Relaxed structures: K5AgSe3

In K5AgSe3, every Se atom was replaced by S or Te. Each began in the structure of K5AgSe3, and the atoms and the lattice relaxed within its symmetry.

K5AgSe3 (P-62m), relaxed in PW91 (GPAW):
{"group": "P-62m", "cell": {"a": 8.919, "c": 4.86}, "sites": [["Ag", "1a", 0, 0, 0], ["K", "2c", "1/3", "2/3", 0], ["K", "3g", 0, 0.2642, 0.5], ["Se", "3f", 0, 0.7047, 0]]}

K5AgSe3 (P-62m), relaxed in LDA (CP2K):
{"group": "P-62m", "cell": {"a": 8.662, "c": 4.64}, "sites": [["Ag", "1a", 0, 0, 0], ["K", "2c", "1/3", "2/3", 0], ["K", "3g", 0, 0.2669, 0.5], ["Se", "3f", 0, 0.7037, 0]]}

K5AgS3 (P-62m), unstable to distortion according to a learned potential, relaxed in PBEsol (VASP):
{"group": "P-62m", "cell": {"a": 8.462, "c": 4.649}, "sites": [["Ag", "1a", 0, 0, 0], ["K", "2c", "1/3", "2/3", 0], ["K", "3g", 0, 0.2689, 0.5], ["S", "3f", 0, 0.7073, 0]]}

K5AgS3 (P-62m), unstable to distortion according to a learned potential, relaxed in PW91 (GPAW):
{"group": "P-62m", "cell": {"a": 8.567, "c": 4.728}, "sites": [["Ag", "1a", 0, 0, 0], ["K", "2c", "1/3", "2/3", 0], ["K", "3g", 0, 0.2689, 0.5], ["S", "3f", 0, 0.7053, 0]]}

K5AgS3 (P-62m), unstable to distortion according to a learned potential, relaxed in r2SCAN (VASP):
{"group": "P-62m", "cell": {"a": 8.539, "c": 4.664}, "sites": [["Ag", "1a", 0, 0, 0], ["K", "2c", "1/3", "2/3", 0], ["K", "3g", 0, 0.2704, 0.5], ["S", "3f", 0, 0.7058, 0]]}

K5AgS3 (P-62m), unstable to distortion according to a learned potential, relaxed in LDA (CP2K):
{"group": "P-62m", "cell": {"a": 8.323, "c": 4.512}, "sites": [["Ag", "1a", 0, 0, 0], ["K", "2c", "1/3", "2/3", 0], ["K", "3g", 0, 0.2725, 0.5], ["S", "3f", 0, 0.7047, 0]]}

K5AgTe3 (P-62m), unstable to distortion according to a learned potential, relaxed in PW91 (GPAW):
{"group": "P-62m", "cell": {"a": 9.497, "c": 5.105}, "sites": [["Ag", "1a", 0, 0, 0], ["K", "2c", "1/3", "2/3", 0], ["K", "3g", 0, 0.257, 0.5], ["Te", "3f", 0, 0.7068, 0]]}

K5AgTe3 (P-62m), unstable to distortion according to a learned potential, relaxed in r2SCAN (VASP):
{"group": "P-62m", "cell": {"a": 9.486, "c": 5.073}, "sites": [["Ag", "1a", 0, 0, 0], ["K", "2c", "1/3", "2/3", 0], ["K", "3g", 0, 0.2575, 0.5], ["Te", "3f", 0, 0.7072, 0]]}

K5AgTe3 (P-62m), unstable to distortion according to a learned potential, relaxed in LDA (CP2K):
{"group": "P-62m", "cell": {"a": 9.245, "c": 4.88}, "sites": [["Ag", "1a", 0, 0, 0], ["K", "2c", "1/3", "2/3", 0], ["K", "3g", 0, 0.2589, 0.5], ["Te", "3f", 0, 0.705, 0]]}

K5AgTe3 (P-62m), held on the lattice of K5AgSe3, relaxed in PBEsol (VASP):
{"group": "P-62m", "cell": {"a": 8.809, "c": 4.779}, "sites": [["Ag", "1a", 0, 0, 0], ["K", "2c", "1/3", "2/3", 0], ["K", "3g", 0, 0.2855, 0.5], ["Te", "3f", 0, 0.698, 0]]}

K5AgTe3 (P-62m), held on the lattice of K5AgSe3, relaxed in PW91 (GPAW):
{"group": "P-62m", "cell": {"a": 8.919, "c": 4.86}, "sites": [["Ag", "1a", 0, 0, 0], ["K", "2c", "1/3", "2/3", 0], ["K", "3g", 0, 0.2843, 0.5], ["Te", "3f", 0, 0.6972, 0]]}

K5AgTe3 (P-62m), held on the lattice of K5AgSe3, relaxed in r2SCAN (VASP):
{"group": "P-62m", "cell": {"a": 8.885, "c": 4.804}, "sites": [["Ag", "1a", 0, 0, 0], ["K", "2c", "1/3", "2/3", 0], ["K", "3g", 0, 0.2877, 0.5], ["Te", "3f", 0, 0.6973, 0]]}

K5AgTe3 (P-62m), held on the lattice of K5AgSe3, relaxed in LDA (CP2K):
{"group": "P-62m", "cell": {"a": 8.662, "c": 4.64}, "sites": [["Ag", "1a", 0, 0, 0], ["K", "2c", "1/3", "2/3", 0], ["K", "3g", 0, 0.2891, 0.5], ["Te", "3f", 0, 0.6946, 0]]}
